Relaxed point defects in AgBa3SbO6 (R-3c)

Each is one defect in a periodic cell, named by the atoms that it adds and removes. Nearby atoms may have rearranged, and its site needn't be the most stable one. Unless it was free, the lattice is the bulk crystal's, which may come from another functional.

One O vacancy (Ag6Ba18O35Sb6, charge +1, atomic moments summing to 0.6 μB), loosely relaxed in r2SCAN:
65
Lattice="5.1048 -8.8418 0 -5.1048 -8.8418 0 0 0 -12.3135" pbc="T T T"
Sb -5.092 -8.854 -12.299
O -0.934 -13.15 -11.446
O 1.645 -11.953 -11.42
O -0.678 -10.322 -11.438
Ba 1.576 -14.75 -11.278
Ba -3.32 -11.646 -11.317
Ba 1.774 -8.991 -11.291
Ag 0.01 -5.901 -11.293
O -3.444 -8.735 -11.162
O -0.681 -1.51 -11.154
O 4.212 -7.54 -11.034
Sb 0.009 -11.809 -10.264
O 0.946 -7.275 -9.381
O -1.604 -6.017 -9.364
O 0.75 -4.433 -9.376
Ba -1.554 -8.84 -9.278
Ba 3.285 -5.708 -9.315
Ba -1.742 -3.098 -9.279
Ag 4.995 -8.725 -9.192
O 0.675 -13.323 -9.084
O -1.637 -11.67 -9.109
O 0.939 -10.483 -9.078
Sb 0.044 -5.916 -8.208
O 4.144 -10.165 -7.393
O -3.499 -8.913 -7.404
Ag -0.02 -11.865 -7.188
Ba 1.69 -8.79 -7.173
Ba -3.243 -5.981 -7.166
Ba 1.578 -2.962 -7.2
O 1.716 -5.817 -7.064
O -0.694 -7.377 -7.029
O -0.875 -4.557 -7.023
Sb 5.096 -8.844 -6.158
O 0.935 -13.127 -5.281
O -1.645 -11.924 -5.284
O 0.682 -10.295 -5.269
Ba -1.576 -14.714 -5.078
Ba 3.324 -11.665 -5.118
Ba -1.775 -8.958 -5.113
Ag 0 -5.898 -5.121
O 3.428 -8.677 -5.012
O -4.199 -7.438 -5.009
O 0.697 -1.455 -5.032
Sb -0.011 -11.782 -4.106
O -0.936 -7.233 -3.227
O 1.636 -6.016 -3.232
O -0.706 -4.399 -3.22
Ag -0.02 -17.612 -3.059
Ba 1.529 -8.841 -3.054
Ba 1.764 -3.058 -3.073
Ba 1.775 -14.577 -3.043
O -0.721 -13.275 -2.945
O 1.624 -11.655 -2.937
O -0.948 -10.438 -2.943
Sb 0 -5.888 -2.051
O -4.18 -10.17 -1.206
O 0.682 -16.183 -1.142
O 3.471 -8.945 -1.145
Ag -0.002 -11.789 -1.029
Ba -1.757 -8.712 -1.029
Ba 3.325 -6.034 -1.019
Ba -1.564 -2.948 -1.021
O 0.71 -7.369 -0.881
O -1.629 -5.759 -0.877
O 0.936 -4.54 -0.885

One Ag vacancy (Ag5Ba18O36Sb6, charge -1), loosely relaxed in r2SCAN:
65
Lattice="5.1048 -8.8418 0 -5.1048 -8.8418 0 0 0 -12.3135" pbc="T T T"
Sb -5.101 -8.838 -12.265
O -0.93 -13.134 -11.43
O 1.636 -11.919 -11.427
O -0.699 -10.303 -11.427
Ba 1.549 -14.744 -11.282
Ba -3.335 -11.644 -11.282
Ba 1.79 -8.97 -11.28
Ag 0.008 -5.887 -11.286
O -3.428 -8.689 -11.191
O 4.136 -7.468 -11.19
O -0.701 -1.525 -11.195
Sb 0 -11.787 -10.254
O 0.938 -7.24 -9.386
O -1.635 -6.027 -9.385
O 0.703 -4.407 -9.387
Ba -1.726 -14.682 -9.232
Ba -1.641 -8.84 -9.238
Ba -1.723 -2.996 -9.239
O 0.704 -13.272 -9.084
O -1.636 -11.651 -9.087
O 0.939 -10.439 -9.087
Sb 0.002 -5.892 -8.218
O -0.699 -16.152 -7.277
O 4.141 -10.213 -7.285
O -3.429 -8.988 -7.28
Ag 0.006 -11.8 -7.187
Ba 1.796 -8.709 -7.193
Ba -3.33 -6.037 -7.19
Ba 1.549 -2.936 -7.195
O -0.697 -7.379 -7.046
O 1.636 -5.76 -7.045
O -0.931 -4.546 -7.043
Sb 0 0 -6.206
O 0.936 -13.138 -5.277
O -1.634 -11.922 -5.279
O 0.703 -10.301 -5.278
Ba -1.557 -14.751 -5.135
Ba 3.342 -11.65 -5.137
Ba -1.787 -8.962 -5.134
Ag 0 -5.892 -5.137
O 3.472 -8.706 -4.98
O -4.17 -7.498 -4.976
O 0.699 -1.489 -4.986
Sb 0.002 -11.786 -4.108
O -0.934 -7.235 -3.224
O 1.633 -6.032 -3.225
O -0.693 -4.405 -3.221
Ba -3.331 -11.912 -3.078
Ag -5.101 -8.841 -3.08
Ba 1.567 -8.838 -3.078
Ba -3.329 -5.775 -3.076
O -0.691 -13.275 -2.94
O 1.634 -11.648 -2.936
O -0.936 -10.444 -2.935
Sb 0.002 -5.892 -2.05
O 0.698 -16.191 -1.173
O -4.164 -10.18 -1.182
O 3.475 -8.976 -1.178
Ag 0.001 -11.789 -1.023
Ba -1.784 -8.712 -1.023
Ba 3.342 -6.029 -1.029
Ba -1.549 -2.933 -1.021
O 0.705 -7.379 -0.882
O -1.633 -5.759 -0.88
O 0.937 -4.544 -0.879

One Ba vacancy (Ag6Ba17O36Sb6, charge -2), loosely relaxed in r2SCAN:
65
Lattice="5.1048 -8.8418 0 -5.1048 -8.8418 0 0 0 -12.3135" pbc="T T T"
O 1.643 -11.991 -11.454
O -0.693 -10.411 -11.505
O -0.917 -13.201 -11.425
Ba 1.588 -14.775 -11.261
O -3.498 -8.716 -11.262
Ag 0.007 -5.789 -11.259
Ba -3.27 -11.612 -11.249
Ba 1.641 -8.939 -11.22
O 4.076 -7.515 -11.194
O -0.712 -1.546 -11.217
Sb 0.018 -11.817 -10.253
O 1.034 -7.156 -9.362
O -1.577 -5.886 -9.414
O 0.766 -4.352 -9.364
Ba -1.712 -3.018 -9.265
Ba -1.714 -14.667 -9.216
Ag -3.603 -8.84 -9.237
O 0.764 -13.331 -9.111
O -1.575 -11.795 -9.06
O 1.035 -10.527 -9.114
Sb 0.017 -5.865 -8.223
O -0.708 -16.134 -7.26
O 4.08 -10.167 -7.287
Ba 1.638 -8.747 -7.257
Ag -0.004 -11.902 -7.214
O -3.499 -8.965 -7.21
Ba -3.267 -6.068 -7.225
Ba 1.583 -2.906 -7.217
O -0.915 -4.48 -7.05
O -0.692 -7.271 -6.97
O 1.643 -5.693 -7.022
Sb 5.002 -8.824 -6.158
O 0.88 -13.14 -5.289
O -1.695 -11.922 -5.257
O 0.652 -10.307 -5.286
Ba 3.29 -11.657 -5.167
Ba -1.793 -8.95 -5.184
Ba -1.604 -14.732 -5.141
Ag -0.033 -5.858 -5.145
O 3.373 -8.68 -4.979
O 0.622 -1.483 -4.983
O -4.223 -7.511 -4.945
Sb -0.051 -11.782 -4.113
O -0.985 -7.259 -3.201
O 1.587 -6.027 -3.209
O -0.74 -4.42 -3.236
Ba 1.719 -14.618 -3.075
Ag -5.061 -8.842 -3.081
Ba 1.517 -8.839 -3.08
Ba 1.723 -3.066 -3.084
O 1.589 -11.653 -2.954
O -0.986 -10.423 -2.961
O -0.738 -13.262 -2.926
Sb -0.051 -5.9 -2.047
O 0.623 -16.197 -1.177
O -4.218 -10.171 -1.216
O 3.381 -9.001 -1.19
Ag -0.033 -11.823 -1.017
Ba -1.793 -8.728 -0.976
Ba 3.291 -6.022 -1
Ba -1.603 -2.95 -1.014
O 0.654 -7.373 -0.874
O -1.694 -5.759 -0.905
O 0.878 -4.54 -0.874
Sb 5.006 -8.858 -0.004

One Sb vacancy (Ag6Ba18O36Sb5, charge -5), loosely relaxed in r2SCAN:
65
Lattice="5.1048 -8.8418 0 -5.1048 -8.8418 0 0 0 -12.3135" pbc="T T T"
O -0.971 -13.084 -11.47
O 1.616 -11.977 -11.465
O -0.641 -10.285 -11.459
Ba 1.492 -14.809 -11.352
Ba 1.875 -8.989 -11.353
Ba -3.366 -11.576 -11.347
Ag -0.002 -5.897 -11.225
O -2.969 -8.417 -10.992
O 3.681 -7.196 -11.001
O -0.712 -2.053 -10.996
Ag -5.101 -8.845 -10.797
Sb 0 -11.785 -10.322
O 0.879 -7.259 -9.273
O -1.621 -5.965 -9.274
O 0.748 -4.445 -9.268
Ba -1.799 -14.537 -9.164
Ba 3.283 -11.975 -9.163
Ba -1.481 -8.854 -9.166
O 0.657 -13.283 -9.118
O -1.621 -11.611 -9.113
O 0.968 -10.474 -9.112
Sb 0.001 -5.893 -8.116
O -0.707 -16.163 -7.279
Ag 0.003 -11.79 -7.254
O 4.145 -10.215 -7.28
O -3.434 -8.988 -7.277
Ba 1.845 -8.731 -7.24
Ba -3.379 -6.076 -7.244
Ba 1.535 -2.877 -7.239
O -0.724 -7.361 -6.932
O 1.631 -5.792 -6.928
O -0.905 -4.537 -6.926
Sb 0 -0.002 -6.158
O 0.908 -13.145 -5.39
O -1.629 -11.893 -5.39
O 0.724 -10.323 -5.384
Ba -1.539 -14.807 -5.074
Ba 3.384 -11.608 -5.076
Ba -1.844 -8.951 -5.075
Ag -0.001 -5.893 -5.062
O 3.434 -8.696 -5.038
O -4.146 -7.468 -5.037
O 0.709 -1.521 -5.034
Sb -0.001 -11.79 -4.2
Ba 1.477 -8.826 -3.154
O -0.969 -7.209 -3.204
O 1.62 -6.075 -3.203
Ba -3.278 -5.709 -3.153
O -0.655 -4.399 -3.199
Ba 1.802 -3.153 -3.154
O -0.743 -13.24 -3.048
O 1.623 -11.715 -3.043
O -0.88 -10.425 -3.042
Sb -0.001 -5.898 -1.994
Ag 5.1 -8.843 -1.545
O 0.716 -15.637 -1.32
O -3.685 -10.489 -1.317
O 2.969 -9.26 -1.324
Ag 0.002 -11.787 -1.091
Ba -1.882 -8.69 -0.961
Ba 3.366 -6.116 -0.971
Ba -1.485 -2.875 -0.962
O 0.635 -7.4 -0.858
O -1.616 -5.701 -0.852
O 0.977 -4.604 -0.846

One Sb vacancy (Ag6Ba18O36Sb5, charge -4, atomic moments summing to 0.9 μB), loosely relaxed in r2SCAN:
65
Lattice="5.1048 -8.8418 0 -5.1048 -8.8418 0 0 0 -12.3135" pbc="T T T"
O -0.989 -13.112 -11.466
O 1.589 -11.964 -11.473
O -0.698 -10.3 -11.456
Ba 1.529 -14.741 -11.364
Ba 1.864 -9.022 -11.36
Ba -3.385 -11.636 -11.34
Ag 0.009 -5.931 -11.23
O -2.952 -8.334 -10.952
O 3.777 -7.292 -11.024
O -0.803 -1.907 -10.99
Ag -4.968 -8.865 -10.844
Sb -0.026 -11.791 -10.317
O 0.895 -7.252 -9.291
O -1.621 -5.964 -9.285
O 0.732 -4.431 -9.297
Ba -1.794 -14.573 -9.169
O 0.649 -13.284 -9.123
Ba 3.261 -11.967 -9.137
O -1.643 -11.634 -9.115
O 0.941 -10.474 -9.118
Ba -1.463 -8.864 -9.121
Sb 0.002 -5.887 -8.131
O -0.707 -16.168 -7.289
O 4.145 -10.218 -7.28
O -3.434 -8.991 -7.277
Ag -0.007 -11.801 -7.242
Ba 1.842 -8.731 -7.234
Ba -3.378 -6.078 -7.244
Ba 1.535 -2.884 -7.224
O 1.636 -5.775 -6.952
O -0.708 -7.357 -6.939
O -0.904 -4.536 -6.936
Sb 0 -0.001 -6.157
O 0.905 -13.147 -5.38
O -1.635 -11.908 -5.365
O 0.709 -10.327 -5.376
Ba -1.533 -14.798 -5.084
Ba 3.379 -11.603 -5.071
Ba -1.845 -8.954 -5.081
Ag 0.006 -5.882 -5.074
O 3.432 -8.692 -5.041
O -4.145 -7.465 -5.038
O 0.707 -1.517 -5.025
Sb -0.002 -11.797 -4.184
Ba 1.469 -8.819 -3.185
O -0.946 -7.208 -3.201
O 1.64 -6.053 -3.203
Ba -3.268 -5.718 -3.176
O -0.65 -4.398 -3.194
Ba 1.797 -3.115 -3.142
O -0.734 -13.251 -3.017
O 1.622 -11.718 -3.03
O -0.892 -10.43 -3.026
Sb 0.023 -5.893 -2.002
Ag 4.999 -8.83 -1.497
O 2.957 -9.329 -1.362
O 0.794 -15.751 -1.322
O -3.752 -10.419 -1.281
Ag -0.017 -11.757 -1.087
Ba -1.877 -8.665 -0.972
Ba 3.387 -6.076 -0.989
Ba -1.523 -2.919 -0.964
O 0.682 -7.387 -0.861
O 0.991 -4.583 -0.85
O -1.592 -5.709 -0.848

One interstitial O atom (Ag6Ba18O37Sb6, charge -2), loosely relaxed in r2SCAN:
67
Lattice="5.1048 -8.8418 0 -5.1048 -8.8418 0 0 0 -12.3135" pbc="T T T"
O 1.706 -11.938 -11.464
O -0.858 -13.147 -11.442
O -0.816 -1.457 -11.409
Ba 1.622 -14.741 -11.294
Ba -3.295 -11.625 -11.278
O -0.654 -10.334 -11.349
Ba 1.781 -9.002 -11.28
O -3.422 -8.615 -11.327
Ag 0.056 -5.942 -11.306
O 4.17 -7.483 -11.152
Sb 0.119 -11.854 -10.229
O 0.742 -4.641 -9.467
O -1.624 -6.219 -9.407
O 0.996 -7.387 -9.342
Ba -1.458 -2.929 -9.291
Ag -0.091 -17.508 -9.235
Ba -1.839 -9.047 -9.183
Ba 3.327 -5.762 -9.239
O 0.993 -1.727 -9.237
O 0.792 -13.399 -9.137
O 1.095 -10.547 -9.071
O -1.455 -11.803 -9
Sb -0.007 -6.033 -8.248
O -0.709 -16.192 -7.321
Ag 0.019 -11.864 -7.169
Ba 1.747 -8.778 -7.178
Ba -3.308 -6.045 -7.204
Ba 1.508 -2.963 -7.199
O 4.062 -10.187 -7.147
O -3.438 -8.864 -7.067
O -0.932 -4.611 -7.117
O -0.727 -7.458 -7.021
O 1.603 -5.841 -7.032
Sb 5.061 -8.823 -6.09
O 0.904 -13.116 -5.291
Ba -1.584 -14.706 -5.151
O -1.656 -11.881 -5.213
Ba 3.308 -11.697 -5.162
O 0.675 -10.291 -5.237
Ag -0.002 -5.881 -5.173
Ba -1.796 -8.963 -5.073
O 3.403 -8.618 -4.952
O -4.274 -7.423 -4.9
O 0.633 -1.474 -4.904
Sb -0.015 -11.777 -4.082
O -0.7 -4.419 -3.287
O -0.934 -7.242 -3.226
O 1.635 -6.031 -3.23
Ag -0.032 -17.625 -3.081
Ba 1.753 -14.596 -3.071
Ba -3.345 -11.887 -3.082
Ba 1.552 -8.815 -3.088
O -0.693 -13.28 -2.931
O 1.638 -11.658 -2.944
O -0.921 -10.449 -2.865
Sb -0.007 -5.877 -2.079
O -4.151 -10.123 -1.262
O 3.457 -8.849 -1.262
O 0.658 -16.095 -1.205
Ba -1.557 -2.928 -1.083
Ag -0.017 -11.781 -0.986
Ba -1.735 -8.709 -1.001
Ba 3.319 -5.985 -1.009
O 0.695 -7.346 -0.875
O -1.638 -5.736 -0.923
O 0.905 -4.512 -0.944
Sb 0.001 -17.636 -0.072

One interstitial O atom (Ag6Ba18O37Sb6, charge -1, atomic moments summing to 0.9 μB), loosely relaxed in r2SCAN:
67
Lattice="5.1048 -8.8418 0 -5.1048 -8.8418 0 0 0 -12.3135" pbc="T T T"
O 1.684 -11.926 -11.469
O -0.872 -13.149 -11.443
O -0.687 -10.335 -11.358
Ba 1.615 -14.737 -11.292
Ba -3.274 -11.668 -11.349
Ba 1.769 -8.994 -11.279
Ag 0.067 -5.929 -11.305
O -0.808 -1.432 -11.301
O -3.478 -8.636 -11.205
O 4.162 -7.486 -11.123
Sb 0.095 -11.847 -10.236
O 0.75 -4.614 -9.468
O -1.621 -6.169 -9.399
O 0.968 -7.38 -9.338
Ba -1.566 -3.04 -9.3
O -4.069 -10.634 -9.236
Ba -1.697 -9.004 -9.177
Ba 3.33 -5.769 -9.239
Ag -0.002 -0.007 -9.236
O 0.805 -13.368 -9.14
O 1.052 -10.524 -9.081
O -1.481 -11.797 -8.999
Sb 0.001 -6.009 -8.24
O -0.704 -16.184 -7.346
O 4.111 -10.145 -7.276
Ag 0.002 -11.873 -7.171
O -3.463 -8.855 -7.174
Ba 1.745 -8.77 -7.184
Ba -3.306 -6.031 -7.2
O -0.915 -4.58 -7.111
Ba 1.533 -3.004 -7.126
O -0.724 -7.43 -7.012
O 1.612 -5.826 -7.03
Sb 5.068 -8.808 -6.122
O 0.904 -13.105 -5.296
O -1.66 -11.885 -5.205
Ba 3.302 -11.665 -5.174
O 0.666 -10.281 -5.242
Ag -0.005 -5.873 -5.162
Ba -1.575 -14.713 -5.141
Ba -1.804 -8.957 -5.092
O 3.415 -8.658 -4.984
O 0.64 -1.469 -4.957
O -4.26 -7.441 -4.919
Sb -0.012 -11.77 -4.081
O -0.71 -4.412 -3.288
O -0.944 -7.246 -3.217
O 1.628 -6.027 -3.234
Ba 1.753 -14.588 -3.074
Ba 1.546 -8.813 -3.085
Ag 5.084 -8.804 -3.081
Ba 1.755 -3.04 -3.081
O 1.646 -11.65 -2.95
O -0.695 -13.272 -2.928
O -0.923 -10.438 -2.866
Sb -0.013 -5.875 -2.079
O 0.68 -16.125 -1.175
O -4.159 -10.128 -1.211
O 3.465 -8.874 -1.241
Ba -1.556 -2.917 -1.065
Ag -0.021 -11.775 -0.997
Ba -1.756 -8.69 -0.989
Ba 3.317 -5.996 -1.018
O 0.91 -4.508 -0.951
O 0.687 -7.34 -0.87
O -1.641 -5.724 -0.918
Sb -0.014 -17.635 -0.04

One interstitial Ag atom (Ag7Ba18O36Sb6, charge +1), loosely relaxed in r2SCAN:
67
Lattice="5.1048 -8.8418 0 -5.1048 -8.8418 0 0 0 -12.3135" pbc="T T T"
O -0.894 -13.137 -11.458
Ba -3.241 -11.74 -11.466
O -0.661 -10.307 -11.473
O 1.671 -11.929 -11.393
Ba 1.545 -14.732 -11.315
Ba 1.782 -8.971 -11.285
Ag -0.007 -5.935 -11.283
O -3.425 -8.7 -11.196
O 4.188 -7.506 -11.235
O -0.569 -1.543 -11.063
Sb 0.015 -11.764 -10.272
O 0.915 -7.185 -9.407
O -1.684 -6.004 -9.361
Ba -1.505 -8.826 -9.278
O 0.637 -4.354 -9.294
Ag -0.571 -16.667 -9.231
Ba 3.247 -11.994 -9.176
Ba 3.09 -5.39 -9.231
Ag 0.644 -1.212 -9.214
O 0.632 -13.253 -9.058
O -1.673 -11.594 -9.147
O 0.914 -10.413 -9.087
Sb -0.057 -5.914 -8.184
O -3.513 -9.15 -7.389
O 4.114 -10.246 -7.256
O -0.714 -16.235 -7.223
Ag -0.014 -11.801 -7.174
Ba 1.752 -8.721 -7.153
Ba -3.356 -6.039 -7.163
O -0.74 -7.437 -7.068
O 1.591 -5.828 -7
O -0.971 -4.608 -6.966
Ba 1.545 -3.093 -6.973
Sb 0.008 -0.098 -6.122
O -1.597 -11.994 -5.276
O 0.733 -10.371 -5.264
O 0.958 -13.205 -5.246
Ba -1.547 -14.803 -5.075
Ba 3.32 -11.718 -5.078
Ba -1.747 -9.034 -5.146
Ag -0.022 -5.964 -5.106
O -4.101 -7.583 -5.042
O 3.512 -8.75 -4.924
O 0.724 -1.558 -4.95
Sb 0.022 -11.853 -4.089
O -0.906 -7.291 -3.247
O 1.657 -6.074 -3.214
O -0.686 -4.457 -3.184
Ba 1.58 -8.909 -3.052
Ba -3.302 -5.836 -3.082
Ba 1.795 -3.137 -3.064
Ag 0 -0.025 -3.07
O -0.691 -13.334 -2.928
O 1.643 -11.718 -2.895
O -0.923 -10.496 -2.947
Sb 0.021 -5.958 -2.049
O 0.697 -16.275 -1.222
O -4.145 -10.264 -1.183
O 3.487 -9.095 -1.101
Ba -1.746 -8.746 -1.058
Ba 3.359 -6.081 -1.062
Ag 0.037 -11.827 -1.032
Ba -1.537 -3.019 -0.987
O 0.726 -7.45 -0.9
O -1.613 -5.84 -0.868
O 0.955 -4.63 -0.862
Sb -5.051 -8.91 -0.019

One interstitial Ba atom (Ag6Ba19O36Sb6, charge +2), loosely relaxed in r2SCAN:
67
Lattice="5.1048 -8.8418 0 -5.1048 -8.8418 0 0 0 -12.3135" pbc="T T T"
Ba -3.062 -11.763 -11.799
O -0.865 -13.159 -11.464
O -0.633 -10.304 -11.538
Ba 1.528 -14.74 -11.295
O 1.662 -11.959 -11.335
Ba 1.807 -8.999 -11.341
Ag 0.003 -5.964 -11.31
O -3.456 -8.8 -11.162
O 4.192 -7.526 -11.206
O -0.713 -1.533 -11.231
Sb -0.026 -11.738 -10.281
O 0.875 -7.1 -9.467
O -1.79 -11.521 -9.284
Ba -1.381 -8.73 -9.332
O -1.723 -5.96 -9.297
Ba 3.034 -5.342 -9.254
Ag 4.508 -7.82 -9.215
O 0.592 -4.242 -9.167
Ba 0.836 -1.545 -9.224
Ba 3.078 -12.059 -9.082
O 0.855 -10.373 -9.102
O 0.539 -13.194 -8.99
Sb -0.072 -5.881 -8.157
O 4.199 -10.286 -7.267
O -0.705 -16.27 -7.225
O -3.451 -9.039 -7.214
Ag 0.01 -11.852 -7.128
Ba 1.762 -8.719 -7.144
O -0.707 -7.451 -7.084
Ba -3.372 -6.096 -7.084
O 1.602 -5.864 -7.012
O -0.99 -4.646 -6.873
Ba 1.499 -3.263 -6.667
Sb 0.005 -0.103 -6.072
O 0.709 -10.405 -5.279
O 0.961 -13.224 -5.196
O -1.584 -12.033 -5.247
Ba -1.739 -9.034 -5.125
Ag -0.046 -6.015 -5.087
Ba -1.513 -14.847 -5.045
Ba 3.284 -11.708 -5.04
O 3.449 -8.794 -4.978
O -4.197 -7.572 -4.922
O 0.69 -1.564 -4.888
Sb 0.016 -11.865 -4.058
O 1.635 -6.074 -3.257
O -0.936 -7.285 -3.242
O -0.693 -4.449 -3.166
Ba 1.558 -8.915 -3.078
Ag 5.083 -8.832 -3.063
Ba 1.789 -3.146 -3.064
Ba -3.303 -5.822 -3.041
O -0.701 -13.337 -2.895
O 1.632 -11.706 -2.87
O -0.941 -10.505 -2.936
Sb 0.019 -5.963 -2.064
O -4.147 -10.223 -1.25
O 3.506 -8.99 -1.201
O 0.748 -16.228 -1.137
Ba -1.748 -8.711 -1.071
Ba 3.36 -6.129 -1.096
Ag 0.088 -11.836 -1.033
Ba -1.561 -3.023 -0.986
O 0.736 -7.464 -0.938
O 0.977 -4.664 -0.882
O -1.58 -5.837 -0.826
Sb -5.065 -8.904 -0.054

One interstitial Sb atom (Ag6Ba18O36Sb7, charge +5, atomic moments summing to 1.9 μB), loosely relaxed in r2SCAN:
67
Lattice="5.1048 -8.8418 0 -5.1048 -8.8418 0 0 0 -12.3135" pbc="T T T"
Sb 0.008 -0.047 -12.275
O -0.863 -13.145 -11.562
O -0.672 -10.408 -11.642
Ba -3.286 -11.882 -11.478
O 1.664 -11.972 -11.413
Ba 1.562 -14.73 -11.286
Ba 1.754 -8.968 -11.33
Ag -0.046 -6.017 -11.284
O 4.141 -7.474 -11.209
O -0.694 -1.407 -10.88
O -3.607 -8.788 -10.804
Sb 0.032 -11.783 -10.304
O 0.919 -7.191 -9.324
O -1.676 -6.082 -9.315
O 0.653 -4.394 -9.279
Ba 3.176 -12.098 -9.189
O -1.645 -11.584 -9.22
O 0.915 -10.399 -9.172
Sb -4.446 -9.981 -9.202
Ba -1.33 -8.822 -9.238
Ag 4.47 -7.778 -9.212
Ba 3.082 -5.352 -9.216
O 0.598 -13.257 -9.054
Sb -0.069 -5.885 -8.153
O 4.303 -10.101 -7.629
O -3.539 -8.946 -7.518
O -0.729 -16.174 -7.215
Ag 0.104 -11.816 -7.167
Ba 1.762 -8.772 -7.178
Ba -3.343 -6.019 -7.122
O -0.962 -4.567 -6.979
O -0.712 -7.373 -6.898
O 1.543 -5.856 -6.854
Ba 1.641 -3.174 -6.914
Sb 0.003 -0.036 -6.142
O 0.655 -10.392 -5.301
O 0.898 -13.244 -5.181
O -1.626 -12.013 -5.11
Ba 3.345 -11.767 -5.094
Ba -1.791 -9.107 -5.13
O 3.476 -8.87 -5.053
Ag 0.246 -6.4 -5.122
O 0.721 -1.559 -5.113
Ba -1.454 -14.787 -5.037
O -4.151 -7.609 -4.961
Sb 0.054 -11.842 -4.053
O -0.871 -7.24 -3.398
O 1.573 -6.025 -3.394
O -0.729 -4.425 -3.157
Ba 1.616 -8.953 -3.075
Ba 1.71 -3.087 -3.051
Ag 0.012 -17.662 -3.048
Ba -3.289 -5.808 -3.043
O 1.69 -11.695 -2.939
O -0.846 -10.494 -2.8
O -0.654 -13.227 -2.717
Sb 0.006 -5.924 -2.082
O 3.53 -9.074 -1.128
O -4.308 -7.46 -1.069
Ba 3.316 -6.163 -1.086
Ag -0.458 -11.82 -1.034
O -4.137 -10.254 -1.008
Ba -1.771 -8.672 -1.035
O 0.731 -7.452 -1.016
Ba -1.618 -3.021 -0.995
O -1.586 -5.88 -0.867
O 1.015 -4.675 -0.922

One interstitial Sb atom (Ag6Ba18O36Sb7, charge +3), loosely relaxed in r2SCAN:
67
Lattice="5.1048 -8.8418 0 -5.1048 -8.8418 0 0 0 -12.3135" pbc="T T T"
Sb -0.009 -0.049 -12.288
Ba -3.196 -11.842 -11.51
O -0.699 -10.327 -11.461
O -0.898 -13.16 -11.45
O 1.648 -11.956 -11.413
Ba 1.55 -14.718 -11.29
Ba 1.74 -8.985 -11.305
Ag -0.036 -5.946 -11.279
O 4.141 -7.487 -11.203
O -0.712 -1.427 -10.9
O -3.628 -8.813 -10.817
Sb 0.004 -11.782 -10.268
O 0.916 -7.216 -9.387
O -1.693 -6.059 -9.325
O 0.613 -4.399 -9.334
Ag -0.612 -16.615 -9.207
Ba 3.157 -12.125 -9.182
Ba -1.346 -8.824 -9.249
Ba 3.062 -5.376 -9.247
Sb 0.627 -1.16 -9.219
O 0.628 -13.281 -9.057
O -1.654 -11.603 -9.118
O 0.939 -10.438 -9.102
Sb -0.052 -5.923 -8.171
O 4.279 -10.118 -7.627
O -3.556 -8.976 -7.537
O -0.712 -16.189 -7.211
Ag 0.044 -11.821 -7.16
Ba 1.728 -8.725 -7.15
Ba -3.337 -6.027 -7.123
O -0.718 -7.433 -7.022
O 1.606 -5.833 -7.009
O -0.949 -4.588 -6.971
Ba 1.626 -3.183 -6.949
Sb 0.012 -0.052 -6.145
O 0.713 -10.391 -5.279
O 0.955 -13.217 -5.221
O -1.606 -12.017 -5.23
Ba -1.556 -14.799 -5.051
Ba 3.311 -11.735 -5.09
Ba -1.721 -9.037 -5.126
Ag -0.013 -5.96 -5.096
O 0.719 -1.575 -5.112
O 3.486 -8.875 -5.048
O -4.137 -7.625 -4.971
Sb 0.022 -11.858 -4.07
O -0.932 -7.314 -3.217
O 1.637 -6.084 -3.236
O -0.712 -4.463 -3.188
Ba 1.56 -8.916 -3.075
Ba 1.781 -3.132 -3.069
Ag 0.004 -0.019 -3.06
Ba -3.298 -5.826 -3.045
O -0.689 -13.331 -2.898
O 1.661 -11.715 -2.904
O -0.918 -10.485 -2.93
Sb 0.013 -5.965 -2.054
O 3.514 -9.067 -1.137
O -4.306 -7.467 -1.065
Ba 3.344 -6.075 -1.078
Ag 0.039 -11.832 -1.029
O -4.163 -10.26 -1.034
Ba -1.736 -8.748 -1.034
Ba -1.559 -3.037 -0.994
O 0.723 -7.452 -0.904
O 0.97 -4.633 -0.901
O -1.6 -5.828 -0.84

One interstitial Sb atom (Ag6Ba18O36Sb7, charge +2, atomic moments summing to 0.8 μB), loosely relaxed in r2SCAN:
67
Lattice="5.1048 -8.8418 0 -5.1048 -8.8418 0 0 0 -12.3135" pbc="T T T"
O -0.903 -13.142 -11.454
Ba -3.222 -11.77 -11.489
O -0.651 -10.319 -11.463
O 1.666 -11.978 -11.417
Ba 1.55 -14.749 -11.292
Ba 1.774 -8.983 -11.304
O 4.156 -7.475 -11.258
Ag -0.028 -5.944 -11.272
O -0.683 -1.5 -11.055
O -3.524 -8.849 -11.019
Sb 0.03 -11.787 -10.275
O 0.923 -7.235 -9.377
O -1.693 -6.086 -9.324
O 0.596 -4.421 -9.328
Ba 3.201 -12.12 -9.191
Ba -1.369 -8.854 -9.244
Ag 4.43 -7.689 -9.212
Ba 3.035 -5.32 -9.244
Sb 0.553 -1.017 -9.218
O 0.646 -13.291 -9.069
O -1.618 -11.595 -9.117
O 0.97 -10.447 -9.105
Sb -0.054 -5.947 -8.164
O 4.282 -10.239 -7.424
O -3.502 -9.03 -7.376
O -0.737 -16.203 -7.168
Ag 0.027 -11.823 -7.169
Ba 1.758 -8.743 -7.149
Ba -3.355 -6.055 -7.13
O -0.701 -7.46 -7.018
O 1.597 -5.822 -7.003
O -0.975 -4.624 -6.969
Ba 1.57 -3.129 -6.96
Sb 0.009 -0.067 -6.091
O 0.711 -10.383 -5.282
O 0.945 -13.21 -5.241
O -1.613 -12.003 -5.245
Ba -1.57 -14.788 -5.058
Ba 3.309 -11.74 -5.096
Ba -1.734 -9.034 -5.116
Ag -0.015 -5.967 -5.09
O 3.472 -8.853 -4.994
O 0.717 -1.565 -4.997
O -4.152 -7.596 -4.947
Sb 0.017 -11.854 -4.083
O -0.932 -7.307 -3.209
O 1.634 -6.086 -3.224
O -0.708 -4.466 -3.187
Ba 1.551 -8.912 -3.066
Ba -3.302 -5.818 -3.054
Ba 1.788 -3.142 -3.064
Ag 0.009 -0.04 -3.059
O -0.688 -13.329 -2.912
O 1.652 -11.712 -2.912
O -0.919 -10.49 -2.932
Sb 0.01 -5.962 -2.042
O 3.503 -9.056 -1.165
O 0.78 -16.286 -1.123
O -4.161 -10.258 -1.135
Ba 3.342 -6.057 -1.074
Ag 0.034 -11.832 -1.035
Ba -1.735 -8.753 -1.028
Ba -1.559 -3.033 -1.004
O 0.724 -7.444 -0.888
O 0.957 -4.624 -0.882
O -1.606 -5.831 -0.838
Sb 0.01 -0.055 -0.028
